Relaxed structures: amorphous Ti38Ge33Ta29 oxide

A learned potential made each cell by melting and quenching, and DFT then relaxed it at 0 K.

A cell of the glass, with its volume free (Ge10O69Ta10Ti12), relaxed in r2SCAN+rVV10:
101
Lattice="11.3426 0 0 0 11.3426 0 0 0 11.3426" pbc="T T T"
O 6.576 4.466 0.085
O 2.147 9.474 0.081
O 4.854 10.268 0.113
Ta 10.561 4.121 0.176
Ti 1.13 6.506 0.205
O 0.685 0.519 0.299
O 5.592 7.61 0.262
Ti 3.747 8.743 0.351
Ge 8.2 10.332 0.528
O 9.351 8.954 0.643
O 9.206 0.427 0.845
O 9.326 5.184 0.974
O 4.271 2.954 1.177
O 0.884 4.763 1.281
O 6.561 1.7 1.383
O 10.8 2.65 1.385
O 7.493 6.904 1.6
Ta 10.826 0.748 1.739
O 0.662 7.577 1.683
O 7.164 10.383 1.919
Ti 5.542 7.442 2.13
O 3.888 8.14 2.078
O 10.977 10.268 2.383
O 5.465 5.677 2.633
Ti 6.428 0.553 2.692
Ge 3.84 2.198 2.703
O 2.075 2.39 2.74
Ge 1.499 4.08 2.77
Ta 8.475 5.798 2.754
O 4.598 0.646 2.947
Ta 10.858 8.427 2.871
O 8.169 3.935 2.975
O 2.778 5.238 3.025
O 10.109 6.581 3.122
O 6.131 8.575 3.477
O 10.77 1.3 3.633
Ge 4.343 4.935 3.729
O 4.535 3.215 3.964
O 7.408 1.412 4.074
O 0.389 4.197 4.1
O 9.144 8.758 4.107
O 7.667 6.56 4.337
O 0.436 8.523 4.449
Ti 8.349 3.302 4.655
Ta 7.312 8.36 4.866
O 6.903 10.354 5.206
Ge 10.575 0.958 5.314
O 9.487 4.564 5.322
O 4.544 5.677 5.271
O 6.893 3.819 5.496
O 3.042 8.35 5.625
O 9.658 10.839 5.593
Ta 11.303 5.109 5.713
O 1.657 6.032 5.693
O 9.148 1.915 5.835
Ti 10.103 8.993 5.827
Ta 7.464 0.603 5.907
Ge 4.264 7.198 6.034
O 10.739 6.95 6.233
O 5.906 7.928 6.157
O 0.647 1.181 6.293
Ta 1.317 7.832 6.365
O 5.973 1.36 6.63
O 8.438 8.779 6.703
O 0.216 9.405 6.748
O 0.496 3.865 7.03
O 3.095 2.218 7.232
Ge 6.9 4.265 7.199
O 7.254 5.97 7.296
Ge 1.373 2.367 7.384
O 4.324 6.786 7.728
O 8.061 0.176 7.817
O 8.167 3.217 7.906
O 5.426 3.676 7.852
Ti 4.711 1.983 8.067
Ge 6.038 7.056 8.055
O 1.711 7.672 8.142
Ti 8.098 9.718 8.404
O 6.486 8.736 8.597
O 4.99 0.168 8.746
O 1.064 2.012 9.065
O 9.613 9.167 9.121
O 1.225 10.381 9.077
Ta 8.628 1.892 9.162
O 10.047 0.591 9.411
O 3.817 8.956 9.549
O 6.043 6.169 9.567
Ti 1.914 8.822 9.678
Ti 5.296 10.086 9.727
Ti 0.462 0.483 9.825
O 4.593 2.459 9.899
O 7.15 1.807 10.211
O 9.625 3.112 10.194
O 8.556 6.859 10.287
O 7.428 10.285 10.285
O 0.182 5.294 10.408
O 0.173 7.853 10.467
Ge 9.786 8.061 10.481
O 2.676 7.039 10.966
Ti 6.933 6.301 11.062
Ta 5.749 2.809 11.321

A cell of the glass, with its volume free (Ge11O66Ta8Ti12), relaxed in r2SCAN+rVV10:
97
Lattice="11.0103 0 0 0 11.0103 0 0 0 11.0103" pbc="T T T"
O 4.83 0.959 0.145
O 6.521 2.663 0.285
Ta 4.317 2.942 0.259
Ti 6.817 0.667 0.497
O 6.055 9.828 0.537
Ge 0.891 10.315 0.453
O 4.754 4.768 0.575
Ta 4.06 6.602 0.638
O 0.836 8.566 0.603
O 3.821 8.574 0.57
O 2.524 10.916 0.584
O 8.688 4.492 0.711
O 0.408 5.923 1.079
O 10.899 0.081 1.673
Ge 6.043 8.875 2.009
O 4.012 2.467 2.108
O 5.442 7.226 2.091
O 7.336 0.76 2.161
O 2.948 6.193 2.222
O 7.747 8.827 2.496
Ti 8.784 4.511 2.56
Ta 1.285 5.556 2.665
O 7.556 5.81 2.919
O 10.696 4.218 3
O 5.158 10.084 2.952
O 8.117 3.031 3.142
Ge 10.851 10.966 3.397
O 2.18 3.883 3.494
O 5.156 4.496 3.528
O 9.18 10.822 3.843
Ti 7.735 1.277 3.913
Ta 4.265 2.969 3.908
Ti 6.167 6.109 3.997
O 0.772 6.757 4.015
O 1.049 9.819 3.958
O 0.462 1.383 4.207
Ti 0.611 3.167 4.23
Ti 8.007 9.13 4.23
O 5.72 1.717 4.271
Ti 5.062 10.848 4.553
O 3.323 0.821 4.67
O 6.448 7.977 4.665
O 9.335 5.628 4.8
O 3.643 9.278 4.775
O 7.011 10.658 4.76
O 9.528 8.374 4.926
Ge 2.29 10.407 5.051
O 4.37 6.436 5.234
Ge 10.472 6.938 5.177
O 8.634 1.943 5.406
O 6.83 5.286 5.492
O 3.791 3.575 5.716
O 0.528 3.935 5.772
Ti 4.688 8.197 5.965
Ge 3.777 5.194 6.343
Ge 8.388 5.306 6.278
O 5.229 10.14 6.359
O 1.639 10.219 6.679
O 10.794 6.554 6.836
O 6.708 3.14 7.15
O 9.287 4.06 7.107
O 2.265 5.528 7.098
O 3.347 8.034 7.132
Ta 8.478 2.219 7.256
Ti 0.636 4.854 7.415
O 5.944 8.029 7.424
O 7.283 0.685 7.514
O 8.09 6.457 7.6
O 4.967 5.26 7.672
Ta 6.586 10.011 7.761
Ge 2.261 9.143 7.933
O 8.417 9.264 7.862
O 9.914 1.203 7.952
O 1.137 3.218 8.283
Ge 5.671 3.765 8.341
Ge 8.718 7.757 8.682
Ti 6.149 6.693 8.773
O 1.227 8.12 8.857
O 3.077 10.112 9.113
O 5.602 10.268 9.246
O 8.48 2.729 9.318
O 4.563 2.874 9.271
O 0.368 5.308 9.352
O 6.715 4.781 9.461
Ti 9.865 1.111 9.782
O 9.918 7.447 9.84
O 7.31 7.632 9.752
O 4.876 6.909 9.913
Ti 0.96 3.613 9.979
O 0.088 10.776 9.991
Ta 0.712 7.098 10.383
Ge 7.714 3.713 10.528
O 8.31 0.433 10.558
O 10.754 2.475 10.644
O 2.488 6.352 10.633
Ta 4.105 10.214 10.7
O 2.5 3.262 10.953

A cell of the glass, with its volume free (Ge10O69Ta10Ti12), relaxed in r2SCAN+rVV10:
101
Lattice="10.9518 0 0 0 10.9518 0 0 0 10.9518" pbc="T T T"
O 2.398 2.112 0.12
Ta 7.45 9.613 0.056
Ta 5.204 7.349 0.32
O 7.084 7.537 0.338
O 0.39 9.811 0.295
O 8.95 10.83 0.443
Ti 1.429 0.334 0.458
Ge 9.293 1.577 0.643
O 4.928 1.212 0.735
O 8.362 4.945 0.826
O 0.066 1.619 0.936
O 0.875 4.624 1.07
Ge 1.88 3.213 1.334
O 5.127 5.802 1.339
O 3.595 3.863 1.449
Ti 8.882 6.826 1.507
O 4.414 8.245 1.768
O 8.545 8.694 1.825
O 8.391 2.396 1.921
O 6.722 10.53 1.935
O 2.305 10.694 1.889
O 10.556 6.612 2.215
Ta 5.128 0.722 2.631
O 6.104 3.956 2.879
Ta 7.992 4.014 2.908
Ta 0.59 5.196 2.933
Ta 4.409 4.915 2.953
O 8.133 5.963 2.958
O 3.739 1.883 3.119
O 1.509 3.094 3.062
Ge 7.664 9.563 3.12
O 2.456 5.624 3.3
O 0.176 9.565 3.418
Ge 1.887 9.944 3.429
O 10.076 4.063 3.451
O 4.317 10.268 3.459
Ti 4.676 8.33 3.612
O 2.587 8.35 3.708
O 4.751 6.491 3.903
O 6.481 8.561 3.859
O 6.172 1.283 4.12
O 8.687 10.492 4.153
O 1.806 0.436 4.477
Ti 2.53 2.073 4.461
O 8.093 3.316 4.656
O 4.091 3.947 4.706
O 0.447 6.082 4.774
Ge 10.043 9.505 4.775
O 9.381 7.915 4.913
Ti 2.109 6.902 5.045
Ti 9.839 3.205 5.258
O 1.194 3.166 5.506
O 4.289 8.554 5.56
Ge 5.525 1.213 5.768
O 3.766 1.527 5.925
Ti 9.605 6.416 5.949
O 7.782 6.085 6.044
O 1.223 8.255 5.968
Ge 4.71 3.891 6.34
O 9.934 4.555 6.308
O 6 10.581 6.327
O 9.968 1.822 6.443
O 10.358 10.137 6.356
O 2.769 6.182 6.528
O 6.003 2.719 6.608
O 5.196 5.413 7.135
Ta 4.992 9.11 7.128
Ge 1.536 3.542 7.174
Ti 10.94 0.591 7.314
O 1.824 10.622 7.301
O 3.292 3.839 7.394
Ge 6.758 6.201 7.415
Ge 1.703 8.875 7.518
O 9.966 6.855 7.639
O 6.301 7.892 7.686
O 1.383 1.985 8.003
O 3.301 8.271 7.98
O 1.164 4.909 8.153
O 4.43 10.598 8.291
Ti 2.912 0.849 8.445
Ta 3.137 5.864 8.533
O 0.479 8.564 8.744
O 7.358 5.46 8.857
O 10.398 0.173 8.976
O 4.32 1.861 9.26
Ta 10.82 6.293 9.258
O 9.827 4.748 9.526
O 1.801 6.595 9.628
O 4.511 6.765 9.611
O 8.473 9.042 9.591
O 3.564 4.433 9.75
Ti 10.276 9.534 9.849
O 2.506 10.89 9.893
O 6.867 0.291 9.96
Ti 5.144 0.225 10.061
Ta 8.013 4.18 10.124
O 8.739 2.435 10.156
O 6.166 3.596 10.529
O 5.461 9.361 10.616
Ti 4.405 3.155 10.672
O 9.964 7.178 10.665

A cell of the glass, with its volume free (Ge11O66Ta8Ti12), relaxed in r2SCAN+rVV10:
97
Lattice="11.0724 0 0 0 11.0724 0 0 0 11.0724" pbc="T T T"
O 2.117 4.297 0.004
Ti 8.348 4.848 0.074
Ge 3.464 9.029 0.149
O 9.967 0.519 0.222
O 6.223 0.651 0.264
O 10.274 4.335 0.403
O 8.591 6.591 0.441
O 3.108 10.819 0.533
O 8.337 2.785 0.634
Ta 10.239 2.307 0.731
O 5.163 9.339 0.775
O 6.674 4.728 0.852
Ta 6.303 2.678 1.034
O 10.95 8.033 1.214
Ti 9.057 8.193 1.196
O 7.871 9.619 1.171
O 1.1 1.624 1.397
O 4.431 2.663 1.433
Ti 3.099 3.927 1.458
O 4.162 5.35 1.521
O 2.843 8.049 1.495
Ge 2.076 0.186 1.829
Ta 6.24 10.425 1.809
Ti 1.337 8.176 2.378
O 6.705 1.333 2.518
O 6.149 7.39 2.487
O 10.3 2.536 2.588
O 1.204 9.979 2.636
Ta 5.642 5.601 2.709
O 6.434 3.724 2.947
O 1.893 3.886 2.889
O 4.581 10.77 2.887
O 8.957 7.931 3.023
Ti 0.945 2.414 3.325
O 2.413 1.104 3.381
O 7.006 9.828 3.586
O 1.723 6.998 3.7
Ti 7.36 7.96 3.834
O 4.39 5.699 4.057
O 7.207 6.002 4.19
Ta 6.466 2.314 4.341
O 4.582 2.424 4.37
Ta 4.046 0.513 4.47
O 9.269 4.045 4.595
O 8.258 1.441 4.977
O 0.192 2.126 5.002
O 5.916 0.549 5.101
Ta 2.65 6.015 5.051
Ge 7.937 4.928 5.325
Ge 9.611 2.507 5.427
O 3.448 10.056 5.375
O 2.734 4.141 5.541
Ti 7.511 10.399 5.463
O 7.253 8.422 5.613
O 6.761 3.667 5.659
O 9.306 10.181 5.8
O 0.875 6.078 6.013
O 2.978 1.257 6.189
O 3.423 7.091 6.245
O 0.855 9.656 6.41
Ge 2.985 2.96 6.745
O 8.558 5.639 6.803
Ta 2.402 10.426 6.984
O 6.806 10.335 7.095
O 9.487 2.892 7.172
Ti 10.165 9.385 7.181
O 4.465 3.188 7.68
Ge 0.934 6.366 7.7
Ti 6.971 8.568 7.707
O 5.661 7.269 7.819
O 8.769 8.352 7.82
O 1.633 3.104 7.864
Ge 9.298 4.476 7.896
O 3.324 9.158 7.925
Ti 3.901 7.421 8.265
O 0.21 7.872 8.284
O 10.898 5.083 8.445
O 1.765 0.372 8.494
O 2.47 6.097 8.471
O 10.342 10.653 8.464
O 5.106 0.654 8.747
Ge 1.647 1.942 9.187
Ge 4.665 2.306 9.185
O 8.016 0.596 9.386
O 8.381 4.514 9.37
O 6.589 9.298 9.43
Ge 6.413 10.999 9.641
Ge 9.362 10.699 9.905
O 4.006 7.866 10.015
O 3.149 2.181 10.064
O 0.25 2.571 10.068
O 5.879 2.971 10.218
Ti 0.288 8.215 10.221
Ti 0.594 4.742 10.301
O 1.71 9.145 10.405
O 0.657 6.46 10.529
O 9.618 9.039 10.45

A cell of the glass, with its volume free (Ge10O69Ta10Ti12), relaxed in r2SCAN+rVV10:
101
Lattice="11.1722 0 0 0 11.1722 0 0 0 11.1722" pbc="T T T"
O 8.262 2.959 0.026
O 9.534 8.908 0.071
Ti 6.45 3.06 0.16
O 3.674 6.457 0.281
O 4.215 3.455 0.51
O 9.443 5.947 0.57
O 0.436 10.769 0.637
Ge 2.248 10.579 0.664
O 1.795 8.65 0.758
O 3.909 9.996 1.08
O 9.048 0.328 1.244
Ge 1.432 2.3 1.217
O 2.424 0.917 1.635
O 10.902 2.237 1.646
O 6.52 10.152 1.663
O 6.241 2.991 1.931
O 0.503 6.494 2.012
O 2.095 3.615 2.283
Ti 4.564 3.548 2.426
Ta 9.838 5.827 2.413
Ge 4.968 9.744 2.436
Ti 1.239 8.052 2.483
O 4.505 5.314 2.622
Ta 9.803 1.229 2.89
O 8.247 4.931 2.993
O 5.354 8.13 2.962
O 9.34 7.399 3.257
O 2.769 7.749 3.262
O 8.378 2.227 3.479
O 10.836 4.55 3.517
O 0.171 9.057 3.509
Ti 4.309 6.805 3.612
O 4.282 10.729 3.735
O 9.228 10.729 3.717
Ge 1.34 4.146 3.8
O 3.906 2.599 3.867
Ge 7.766 3.733 4.134
O 11.099 1.494 4.222
O 6.035 3.748 4.323
Ta 9.547 9.022 4.33
O 2.317 5.469 4.563
O 7.755 8.703 5.038
O 5.199 6.382 5.142
Ge 4.862 2.821 5.35
O 1.519 3.263 5.343
O 1.912 0.196 5.624
O 3.262 8.884 5.57
Ta 3.768 10.737 5.565
O 8.507 3.859 5.735
Ti 0.779 1.517 5.939
O 5.671 10.463 5.949
O 10.216 9.095 6.061
O 4.15 1.447 6.286
Ge 2.482 4.88 6.266
O 4.101 4.076 6.462
Ti 6.846 9.295 6.473
O 10.346 0.839 6.7
O 6.197 2.692 6.72
Ti 5.252 6.326 6.929
O 3.286 6.459 6.936
Ti 7.635 3.691 7.304
O 5.758 8.006 7.286
O 1.069 8.101 7.341
Ti 2.817 8.248 7.252
O 6.795 5.361 7.361
O 8.023 10.405 7.379
O 1.297 4.833 7.526
O 3.515 10.073 7.607
O 1.259 2.15 7.744
Ge 10.652 8.678 7.701
Ta 9.318 0.343 8.145
Ti 4.74 2.564 8.137
O 8.493 2.175 8.256
O 9.523 7.569 8.388
O 10.587 10.12 8.738
O 4.527 1.036 8.934
Ta 1.339 3.526 9.003
O 3.404 3.592 8.98
O 8.354 4.496 9.01
O 4.979 5.879 8.977
O 5.973 3.305 9.249
O 2.967 8.109 9.229
Ge 3.933 10.598 9.214
Ti 6.845 5.572 9.438
O 10.728 3.87 9.552
Ge 9.253 2.965 9.759
O 10.079 1.235 9.862
O 5.394 9.847 9.88
O 7.596 7.085 9.998
O 8.189 10.755 9.972
O 2.114 5.293 10.066
O 0.253 7.167 10.145
O 2.468 10.764 10.104
Ta 4.083 4.897 10.412
Ta 9.505 7.321 10.356
Ta 2.108 7.224 10.57
O 1.614 2.621 10.709
Ta 6.642 10.695 11.013
O 6.043 1.213 11.07
O 6.144 4.987 11.056
Ti 9.985 10.833 11.076

A cell of the glass, with its volume free (Ge11O71Ta10Ti12), relaxed in r2SCAN+rVV10:
104
Lattice="11.3616 0 0 0 11.3616 0 0 0 11.3616" pbc="T T T"
Ti 4.201 9.562 0.01
O 0.61 1.042 0.18
Ti 9.651 4.496 0.463
Ta 7.067 7.547 0.549
O 10.403 2.822 0.57
Ge 6.091 1.219 0.768
Ge 3.715 6.543 0.755
O 5.081 7.83 0.772
O 4.845 11.288 0.83
O 7.191 9.403 1.017
O 4.871 5.212 1.118
O 1.052 8.782 1.333
Ti 10.819 9.857 1.34
O 9.54 0.013 1.42
O 8.135 4.057 1.374
O 5.871 2.674 1.71
O 10.299 5.682 1.7
Ta 10.988 1.443 1.834
Ta 6.386 4.473 1.948
O 7.174 6.416 1.962
O 9.573 8.985 2.14
O 3.64 9.662 2.057
Ti 8.139 10.332 2.22
O 6.621 0.233 2.406
O 2.972 6.864 2.377
Ti 2.279 8.576 2.607
O 0.401 11.046 2.611
O 1.057 2.263 2.735
Ge 4.84 10.947 2.671
O 3.927 1.082 3.036
O 9.756 1.976 3.235
O 2.779 3.995 3.314
Ge 10.43 5.959 3.423
O 0.731 6.456 3.658
O 6.257 4.565 3.79
Ta 2.64 2.103 3.867
O 7.715 9.553 3.863
Ti 2.378 5.577 3.982
O 9.271 7.133 4.103
O 4.991 9.982 4.143
O 1.738 9.245 4.185
O 10.062 4.552 4.382
Ge 0.742 10.695 4.398
O 4.116 6.127 4.537
Ge 9.803 2.861 4.733
O 1.74 0.711 4.76
O 10.431 10.515 4.867
Ta 8.065 8.2 5.072
Ta 5.587 5.414 5.37
O 3.499 2.556 5.535
O 6.825 6.8 5.479
O 5.846 0.777 5.696
O 1.994 5.07 5.721
O 8.473 2.549 5.834
Ge 5.457 10.437 5.768
O 10.947 2.267 5.976
O 5.937 3.724 6.186
Ti 5.029 2.22 6.403
O 9.242 8.663 6.412
O 6.704 9.362 6.4
O 2.517 7.645 6.505
O 0.965 10.275 6.474
Ta 10.388 10.146 6.815
O 4.061 10.217 6.82
Ge 2.655 5.99 7.032
O 4.434 5.648 7.105
Ti 2.47 9.344 7.092
O 9.474 0.238 7.435
Ta 9.623 2.235 7.446
O 9.864 4.148 7.67
O 7.263 5.37 7.96
O 4.813 2.121 8.249
O 5.511 7.748 8.248
O 6.49 11.224 8.342
O 10.83 9.231 8.389
O 7.913 2.304 8.472
Ti 6.484 9.386 8.535
Ge 8.913 5.175 8.632
O 1.991 5.586 8.57
O 9.674 6.735 8.556
Ta 5.706 5.978 8.782
O 2.104 9.098 8.783
O 10.936 2.005 8.967
O 8.13 8.999 9.165
Ti 6.626 1.366 9.278
O 4.62 4.588 9.558
Ge 4.026 2.944 9.67
Ta 9.85 8.208 9.712
O 2.34 2.708 9.895
O 5.393 9.578 10.047
Ge 1.259 5.744 10.166
O 8.703 4.723 10.279
O 0.388 7.281 10.252
Ti 0.51 2.484 10.383
O 6.479 6.469 10.414
O 0.113 4.457 10.477
Ti 1.506 9.025 10.53
O 5.22 2.058 10.626
O 7.347 0.907 10.947
O 10.901 9.56 10.857
O 2.613 10.386 10.928
O 2.997 7.967 11.081
O 8.879 7.505 11.222
O 2.512 5.456 11.358
